Relaxed point defects in Ag2O (Ibam)

Each is one defect in a periodic cell, named by the atoms that it adds and removes. Nearby atoms may have rearranged, and its site needn't be the most stable one. Unless it was free, the lattice is the bulk crystal's, which may come from another functional.

One Ag vacancy (Ag39O20, charge -1), relaxed in r2SCAN:
59
Lattice="0 -9.5505 0 3.3207 -4.7753 9.382 -9.962 -4.7753 3.1273" pbc="T T T"
Ag -3.28 -9.566 1.563
Ag -1.635 -7.165 1.554
Ag -0.006 -4.769 1.564
Ag -1.657 -2.407 1.568
O -8.181 -13.196 3.073
O -4.804 -10.56 3.114
Ag -6.636 -9.553 3.126
Ag 0.031 -9.595 3.119
O -8.472 -8.554 3.123
O -1.782 -8.558 3.115
O -5.125 -5.871 3.103
Ag -3.342 -4.814 3.131
O -1.529 -3.776 3.148
Ag -8.279 -11.927 4.69
Ag -5.004 -11.942 4.682
Ag -1.687 -11.935 4.707
Ag -3.325 -9.542 4.685
Ag -8.266 -7.176 4.681
Ag -5.014 -7.159 4.709
Ag -1.655 -7.186 4.687
Ag -0.024 -4.787 4.687
Ag 1.624 -2.42 4.727
O 1.871 -8.571 6.226
O -8.148 -15.427 6.27
Ag -3.322 -14.302 6.262
O -5.09 -13.214 6.302
O -8.472 -10.561 6.266
O -1.827 -10.539 6.266
Ag -6.633 -9.563 6.254
Ag 0.024 -9.557 6.253
O -4.8 -8.554 6.261
O -1.517 -5.816 6.256
O 1.478 -3.806 6.283
Ag -6.657 -14.288 7.52
Ag -1.649 -11.952 7.812
Ag 1.641 -11.951 7.833
Ag -8.297 -11.941 7.822
Ag -1.689 -7.18 7.839
Ag 1.688 -7.185 7.791
Ag -4.998 -7.141 7.784
Ag -0.003 -4.832 7.824
Ag -4.932 -11.894 7.887
Ag -3.314 -9.548 7.865
O -5.222 -15.276 9.298
Ag -3.357 -14.325 9.364
O -1.488 -13.368 9.362
O -4.769 -10.509 9.444
O 1.811 -10.541 9.375
Ag -0.032 -9.551 9.383
Ag -6.626 -9.549 9.391
O -1.87 -8.554 9.415
O 1.537 -5.818 9.369
Ag -5.036 -16.665 10.857
Ag -1.666 -16.709 10.943
Ag -6.641 -14.317 10.922
Ag -1.624 -11.979 10.915
Ag -4.965 -11.913 10.976
Ag -3.315 -9.529 11.236
Ag -6.628 -19.063 12.495

One interstitial O atom (Ag40O21, charge -2), relaxed in r2SCAN:
61
Lattice="0 -9.5505 0 3.3207 -4.7753 9.382 -9.962 -4.7753 3.1273" pbc="T T T"
Ag -3.132 -9.317 1.394
Ag -1.938 -2.498 1.571
Ag -1.672 -7.001 1.678
Ag -0.062 -4.606 1.67
O -6.208 -12.786 2.73
O -4.557 -10.235 2.974
Ag 0.084 -9.567 3.137
Ag -6.518 -9.537 3.122
O -1.743 -8.51 3.175
Ag -3.483 -4.84 3.154
O -1.633 -3.793 3.195
O -8.434 -8.694 3.263
O -5.218 -6.024 3.251
O -8.913 -13.398 3.378
Ag -6.86 -14.198 4.389
Ag -4.89 -11.759 4.491
Ag -1.627 -11.902 4.697
Ag -3.228 -9.51 4.733
Ag -8.154 -7.224 4.736
Ag -1.704 -7.052 4.666
Ag 0.053 -4.744 4.707
Ag -8.686 -11.943 4.824
Ag -4.962 -7.249 4.887
O 2.126 -8.702 6.046
O -5.277 -13.123 6.079
Ag 0.235 -9.614 6.142
O -7.999 -15.31 6.211
Ag -3.471 -14.165 6.156
O -1.674 -10.461 6.22
O -1.623 -5.581 6.153
O -8.441 -10.473 6.302
Ag -6.551 -9.597 6.303
O 1.597 -3.721 6.26
O -4.692 -8.651 6.438
Ag 1.682 -7.356 7.589
Ag -6.314 -14.492 7.653
Ag 0.016 -14.232 7.716
Ag -1.702 -7.001 7.676
Ag -8.151 -11.956 7.76
Ag -4.957 -11.935 7.752
Ag -1.574 -11.876 7.752
Ag -8.201 -7.144 7.792
Ag 1.687 -11.909 7.878
Ag -3.193 -9.628 7.964
Ag -4.931 -7.328 8.038
O -1.781 -8.356 9.218
O 1.053 -6.196 9.177
O -1.534 -13.265 9.289
Ag -0.024 -9.435 9.318
Ag 2.709 -14.513 9.412
Ag -3.338 -14.329 9.379
O 1.774 -10.468 9.422
Ag -6.587 -9.619 9.443
O -5.123 -15.41 9.504
O -4.8 -10.744 9.46
Ag -1.533 -16.412 10.736
Ag -1.731 -11.973 10.935
Ag -3.498 -9.619 10.87
Ag -6.598 -14.414 11.004
Ag -4.934 -12.119 11.038
Ag -5.065 -16.813 11.164

One interstitial O atom (Ag40O21, charge -1, atomic moments summing to 0.9 μB), relaxed in r2SCAN:
61
Lattice="0 -9.5505 0 3.3207 -4.7753 9.382 -9.962 -4.7753 3.1273" pbc="T T T"
Ag -3.214 -9.308 1.428
Ag -1.892 -2.426 1.511
Ag -5.124 -7.153 1.666
Ag -1.646 -7.07 1.693
Ag -0.092 -4.623 1.681
O -6.092 -3.426 2.532
O -4.615 -10.363 2.983
Ag 0.083 -9.569 3.139
O -1.678 -3.757 3.106
Ag -6.53 -9.577 3.162
O -1.766 -8.554 3.188
Ag -3.496 -4.835 3.161
O -8.432 -8.731 3.302
O -5.203 -6.035 3.427
O -8.755 -13.3 3.465
Ag -6.907 -4.785 4.049
Ag -4.956 -11.824 4.51
Ag -1.657 -11.912 4.645
Ag -3.257 -9.535 4.714
Ag -1.686 -7.063 4.654
Ag 0.022 -4.658 4.686
Ag -8.191 -7.258 4.765
Ag -8.583 -11.87 4.908
Ag -4.942 -7.289 5.011
O -7.99 -15.277 6.148
O -5.233 -13.16 6.088
O 2.113 -8.701 6.109
O -1.568 -5.565 6.121
Ag -3.418 -14.16 6.164
O -1.655 -10.53 6.204
Ag 0.234 -9.635 6.162
O 1.542 -3.656 6.238
O -8.466 -10.451 6.401
Ag -6.566 -9.631 6.352
O -4.701 -8.731 6.485
Ag -6.36 -14.455 7.617
Ag 1.691 -7.319 7.629
Ag -1.611 -6.986 7.626
Ag -4.927 -11.925 7.73
Ag -8.215 -16.634 7.762
Ag -0.028 -14.179 7.757
Ag -8.163 -11.96 7.829
Ag -1.632 -11.896 7.786
Ag -3.08 -9.533 7.84
Ag 1.679 -11.902 7.869
Ag -4.961 -7.346 8.048
O -1.666 -8.339 9.162
O 1.164 -6.038 9.17
Ag 0.042 -9.48 9.325
Ag 2.854 -14.426 9.447
Ag -3.376 -14.321 9.411
O -1.597 -13.213 9.387
O -5.155 -15.411 9.488
O -4.948 -10.805 9.475
O 1.817 -10.542 9.457
Ag -6.672 -9.595 9.456
Ag -3.587 -9.571 10.554
Ag -1.507 -16.454 10.702
Ag -6.604 -14.387 11.026
Ag -4.97 -12.095 11.119
Ag -5.098 -16.772 11.16

One interstitial Ag atom (Ag41O20, charge +1), relaxed in r2SCAN:
61
Lattice="0 -9.5505 0 3.3207 -4.7753 9.382 -9.962 -4.7753 3.1273" pbc="T T T"
Ag 0.098 -4.678 1.507
Ag -3.375 -9.388 1.555
Ag -1.627 -7.14 1.578
Ag -1.65 -2.37 1.555
Ag -6.539 -12 3.134
O -4.666 -10.8 3.106
Ag -0.014 -9.63 3.122
Ag -6.258 -9.275 3.129
O -1.835 -8.599 3.088
O -8.258 -8.534 3.132
O -5.194 -5.641 3.102
Ag -3.304 -4.733 3.083
O -1.431 -3.793 3.068
O -8.283 -13.347 3.215
Ag -1.597 -11.956 4.631
Ag -1.62 -7.185 4.618
Ag -4.963 -7.085 4.634
Ag 1.638 -11.943 4.721
Ag -3.301 -9.458 4.681
Ag -8.201 -7.155 4.69
Ag 0.007 -4.762 4.691
Ag -6.584 -14.291 4.833
Ag 1.671 -7.179 4.791
Ag -8.625 -12.079 4.912
Ag -4.501 -12.006 4.935
O -1.827 -10.634 6.222
Ag -6.664 -9.602 6.221
Ag 0.011 -9.636 6.247
O -4.855 -8.554 6.151
O -1.44 -5.829 6.184
O -8.121 -15.359 6.266
O 1.836 -8.611 6.315
Ag -3.28 -4.885 6.324
O 1.421 -3.764 6.298
O -5.083 -13.406 6.426
O -8.505 -10.577 6.353
Ag -3.385 -9.589 7.711
Ag -1.619 -7.267 7.68
Ag -0.094 -14.307 7.822
Ag -1.722 -11.971 7.833
Ag 1.645 -11.931 7.844
Ag -5.021 -7.209 7.75
Ag 1.598 -7.206 7.84
Ag -6.673 -14.327 7.878
Ag -4.97 -11.978 7.936
O -1.791 -8.683 9.197
Ag 0.055 -9.659 9.294
O -5.213 -15.431 9.351
Ag -3.378 -14.431 9.433
Ag 3.164 -14.357 9.395
O -1.597 -13.326 9.438
O 1.936 -10.556 9.393
O -4.862 -10.509 9.408
Ag -6.73 -9.58 9.394
O 1.338 -5.81 9.37
Ag -1.234 -7.231 10.653
Ag -5.368 -16.922 10.825
Ag -3.304 -9.484 10.809
Ag -1.714 -11.853 10.945
Ag -6.53 -14.241 10.999
Ag -4.929 -11.883 10.984

O in place of one Ag atom (Ag39O21, charge +1), relaxed in r2SCAN:
60
Lattice="0 -9.5505 0 3.3207 -4.7753 9.382 -9.962 -4.7753 3.1273" pbc="T T T"
Ag -3.352 -9.662 1.518
Ag -1.736 -7.233 1.559
Ag -0.022 -4.976 1.587
Ag -1.454 -2.321 1.615
O -4.874 -10.513 3.04
O -8.624 -8.699 3.037
Ag -6.379 -4.549 3.044
O -8.114 -13.032 3.07
Ag -6.754 -9.616 3.051
O -4.717 -5.737 3.095
Ag -9.893 -14.204 3.155
Ag -0.051 -9.571 3.208
O -1.882 -8.55 3.159
O -7.533 -6.215 3.189
Ag -2.931 -4.683 3.154
O -1.125 -3.628 3.208
Ag -5.009 -11.917 4.575
Ag -3.414 -9.558 4.673
Ag -8.424 -7.41 4.702
Ag -1.692 -7.191 4.728
Ag -4.869 -7.033 4.744
Ag 1.642 -11.991 4.842
Ag -8.171 -11.905 4.801
Ag -1.55 -11.854 4.766
Ag 0.072 -4.919 4.84
O -4.999 -13.16 6.22
O -8.335 -15.608 6.265
Ag -6.69 -14.354 6.34
O -2.016 -10.493 6.284
Ag -6.6 -9.517 6.295
Ag -0.166 -9.514 6.296
O -4.8 -8.474 6.277
O -1.48 -5.84 6.31
Ag -3.273 -4.781 6.253
O -8.41 -10.547 6.361
O 1.637 -8.492 6.366
O 1.569 -3.833 6.378
Ag -5.12 -6.998 7.732
Ag -8.246 -12.051 7.827
Ag -1.816 -11.863 7.833
Ag -0.074 -14.226 7.886
Ag 1.752 -11.994 7.904
Ag -4.997 -11.909 7.862
Ag -1.578 -7.193 7.893
Ag 1.548 -7.098 7.894
Ag -3.465 -9.336 8.067
O -5.29 -15.204 9.276
Ag -3.458 -14.232 9.346
O -1.603 -13.286 9.356
O -4.756 -10.606 9.437
O 1.826 -10.59 9.419
Ag -6.555 -9.579 9.447
Ag -0.014 -9.599 9.409
O -1.822 -8.574 9.435
O 1.562 -5.726 9.454
Ag -6.765 -14.248 10.729
Ag -4.956 -16.567 10.805
Ag -4.939 -12.064 10.873
Ag -1.511 -11.874 10.893
Ag -1.758 -7.223 10.97

O in place of one Ag atom (Ag39O21, charge -1), loosely relaxed in r2SCAN:
60
Lattice="0 -9.5505 0 3.3207 -4.7753 9.382 -9.962 -4.7753 3.1273" pbc="T T T"
Ag -3.291 -9.619 1.446
Ag -1.737 -7.201 1.552
Ag -0.077 -4.96 1.681
Ag -1.468 -2.306 1.66
Ag -6.316 -4.515 2.93
O -8.056 -12.994 2.966
O -4.817 -10.42 2.984
O -4.672 -5.734 2.991
Ag -6.726 -9.582 3.078
O -1.892 -8.543 3.132
Ag -9.761 -4.731 3.132
Ag -2.93 -4.653 3.14
Ag -0.081 -9.584 3.217
O -8.631 -8.767 3.206
O -1.166 -3.569 3.31
O -7.384 -6.117 3.589
Ag -5.016 -11.856 4.501
Ag -4.957 -7.042 4.645
Ag -8.179 -11.92 4.732
Ag -3.398 -9.531 4.701
Ag -1.726 -7.163 4.697
Ag -8.455 -7.429 4.797
Ag 0.091 -4.954 4.818
Ag 1.632 -12.067 4.946
Ag -1.591 -11.798 4.858
O -5.077 -13.167 6.095
O -4.848 -8.48 6.196
Ag -3.329 -4.752 6.209
Ag -6.764 -14.376 6.262
Ag -6.626 -9.551 6.276
Ag -0.142 -9.484 6.345
O -1.517 -5.789 6.273
O -8.405 -15.649 6.405
O -8.411 -10.632 6.355
O -2.013 -10.414 6.37
O 1.696 -8.548 6.377
O 1.571 -3.931 6.472
Ag -5.125 -7.028 7.659
Ag -5.016 -11.944 7.766
Ag -1.853 -11.891 7.844
Ag -1.62 -7.165 7.839
Ag -0.075 -14.243 7.914
Ag -8.231 -12.094 7.851
Ag 1.781 -12.02 7.944
Ag 1.607 -7.123 7.895
Ag -3.48 -9.358 8.09
O -5.371 -15.21 9.171
Ag -3.536 -14.241 9.292
O -1.65 -13.35 9.343
O -4.77 -10.69 9.37
O 1.838 -10.555 9.412
Ag 0.002 -9.553 9.39
O -1.809 -8.525 9.409
Ag -6.569 -9.7 9.464
O 1.651 -5.739 9.451
Ag -4.974 -16.555 10.7
Ag -6.67 -14.215 10.818
Ag -1.57 -11.903 10.844
Ag -1.705 -16.686 10.911
Ag -4.842 -12.008 11.029

O in place of one Ag atom (Ag39O21, charge -3), relaxed in r2SCAN:
60
Lattice="0 -9.5505 0 3.3207 -4.7753 9.382 -9.962 -4.7753 3.1273" pbc="T T T"
Ag -3.278 -9.599 1.424
Ag -1.718 -7.235 1.543
Ag -1.485 -2.29 1.593
Ag -0.139 -4.984 1.769
O -8.221 -12.929 2.776
Ag -6.38 -4.395 2.791
O -4.815 -10.392 2.95
O -4.659 -5.633 2.951
Ag -6.73 -9.587 3.116
O -1.847 -8.612 3.124
Ag -2.86 -4.648 3.125
Ag -0.072 -9.706 3.244
O -8.647 -8.825 3.303
Ag -9.531 -5.314 3.306
O -1.174 -3.443 3.363
O -7.469 -6.004 3.733
Ag -4.997 -11.827 4.466
Ag -8.261 -11.944 4.581
Ag -4.941 -6.934 4.601
Ag -3.439 -9.43 4.685
Ag -1.655 -7.18 4.67
Ag 0.161 -4.963 4.677
Ag -1.701 -11.742 4.94
Ag -8.392 -7.557 5.004
Ag 1.743 -2.645 5.008
Ag -6.772 -14.346 6.069
O -5.048 -13.136 6.052
Ag -3.273 -14.247 6.169
O -4.877 -8.368 6.181
O -1.46 -5.757 6.226
O -8.281 -10.809 6.33
Ag -6.562 -9.612 6.297
Ag -0.256 -9.488 6.382
O 1.625 -8.631 6.406
O -2.168 -10.345 6.462
O 1.685 -4.083 6.505
O -8.339 -15.667 6.57
Ag -5.173 -6.859 7.587
Ag -4.985 -11.96 7.769
Ag -1.636 -7.116 7.814
Ag -0.093 -14.181 7.873
Ag -8.212 -12.223 7.851
Ag 1.827 -12.092 7.945
Ag -1.887 -11.835 7.913
Ag 1.542 -7.122 7.861
Ag -3.653 -9.2 8.119
O -5.447 -15.027 9.085
Ag -3.546 -14.197 9.272
O -1.644 -13.34 9.375
O -4.61 -10.805 9.446
O 1.81 -10.569 9.388
Ag -0.019 -9.531 9.4
O -1.846 -8.504 9.377
O 1.608 -5.674 9.364
Ag -6.441 -9.839 9.567
Ag -5.112 -16.446 10.58
Ag -1.711 -16.636 10.854
Ag -6.723 -14.189 10.912
Ag -1.539 -11.874 10.874
Ag -4.732 -12.102 11.131

O in place of one Ag atom (Ag39O21, charge -2, atomic moments summing to 0.9 μB), relaxed in r2SCAN:
60
Lattice="0 -9.5505 0 3.3207 -4.7753 9.382 -9.962 -4.7753 3.1273" pbc="T T T"
Ag -3.279 -9.581 1.437
Ag -1.742 -7.207 1.564
Ag -1.495 -2.294 1.627
Ag -0.113 -4.98 1.731
O -8.205 -12.953 2.839
Ag -6.379 -4.402 2.848
O -4.796 -10.38 2.962
O -4.702 -5.669 2.962
Ag -6.717 -9.588 3.103
O -1.836 -8.579 3.133
Ag -2.937 -4.63 3.13
Ag -0.058 -9.676 3.256
O -8.631 -8.821 3.264
Ag -9.564 -5.351 3.297
O -1.206 -3.503 3.345
O -7.508 -5.997 3.673
Ag -4.989 -11.819 4.476
Ag -8.218 -11.935 4.617
Ag -4.947 -6.951 4.622
Ag -3.424 -9.426 4.69
Ag -1.665 -7.156 4.668
Ag 0.16 -4.961 4.674
Ag -1.692 -11.757 4.893
Ag -8.38 -7.56 4.963
Ag 1.72 -2.618 5.003
Ag -6.759 -14.37 6.149
O -5.063 -13.141 6.058
Ag -3.288 -14.247 6.173
O -4.864 -8.38 6.186
O -1.465 -5.731 6.206
O -8.293 -10.77 6.339
Ag -6.567 -9.589 6.283
O -2.13 -10.373 6.413
Ag -0.234 -9.483 6.364
O 1.632 -8.598 6.414
O -8.348 -15.685 6.532
O 1.669 -4.03 6.517
Ag -5.143 -6.905 7.627
Ag -4.977 -11.959 7.76
Ag -1.635 -7.109 7.778
Ag -0.085 -14.196 7.867
Ag -8.212 -12.179 7.87
Ag -1.875 -11.849 7.874
Ag 1.543 -7.128 7.894
Ag 1.805 -12.058 7.956
Ag -3.597 -9.252 8.125
O -5.393 -15.082 9.133
Ag -3.514 -14.207 9.282
O -1.622 -13.327 9.353
O -4.656 -10.791 9.424
O 1.787 -10.566 9.411
Ag -0.038 -9.532 9.384
O -1.836 -8.469 9.352
O 1.59 -5.691 9.404
Ag -6.474 -9.807 9.545
Ag -5.035 -16.472 10.638
Ag -1.702 -16.626 10.86
Ag -6.727 -14.227 10.878
Ag -1.565 -11.871 10.852
Ag -4.781 -12.125 11.072

Ag in place of one O atom (Ag41O19, charge +1), loosely relaxed in r2SCAN:
60
Lattice="0 -9.5505 0 3.3207 -4.7753 9.382 -9.962 -4.7753 3.1273" pbc="T T T"
Ag -3.111 -9.516 1.41
Ag 0.083 -4.774 1.474
Ag -4.713 -2.338 1.489
Ag -1.449 -2.319 1.541
Ag -1.754 -7.054 1.647
Ag -7.038 -11.823 3.018
O -4.511 -10.46 3.075
Ag -6.267 -9.256 3.126
O -8.236 -8.522 3.121
O -5.165 -5.712 3.123
Ag -9.315 -4.871 3.098
Ag -3.312 -4.715 3.097
O -1.453 -3.737 3.078
Ag -0.021 -9.619 3.212
O -1.78 -8.483 3.183
Ag -6.83 -14.179 4.501
Ag -4.736 -11.912 4.629
Ag -1.599 -11.93 4.673
Ag -8.196 -7.176 4.722
Ag 1.635 -7.176 4.732
Ag -4.986 -7.077 4.713
Ag -0.013 -4.788 4.68
Ag -8.917 -12.293 4.834
Ag 1.653 -11.974 4.763
Ag -3.239 -9.451 4.802
Ag -1.624 -7.135 4.787
O -5.222 -13.371 6.06
O -8.544 -10.63 6.233
Ag -6.722 -9.597 6.203
O -4.9 -8.544 6.23
Ag -3.372 -4.816 6.228
O -8.127 -15.37 6.308
O -1.736 -10.605 6.287
Ag 0.064 -9.532 6.342
O 1.895 -8.515 6.334
O 1.429 -3.826 6.329
O -1.505 -5.769 6.37
Ag -5.007 -12.031 7.667
Ag -6.661 -14.339 7.815
Ag -1.653 -12.007 7.841
Ag -3.366 -9.619 7.767
Ag -5.019 -7.158 7.796
Ag 1.493 -11.959 7.867
Ag -1.793 -7.197 7.882
Ag 1.88 -7.128 7.888
Ag 0.032 -4.957 7.951
O -4.88 -10.664 9.245
Ag -6.761 -9.724 9.303
O -5.237 -15.34 9.383
Ag -3.381 -14.373 9.422
O -1.547 -13.347 9.444
O 1.695 -10.532 9.389
Ag -0.171 -9.587 9.422
O 1.902 -5.664 9.389
O -2.009 -8.571 9.469
Ag -5.665 -17.12 10.668
Ag -4.914 -11.996 10.857
Ag -1.661 -11.875 10.941
Ag -3.556 -9.454 11.013
Ag -6.583 -14.431 11.08
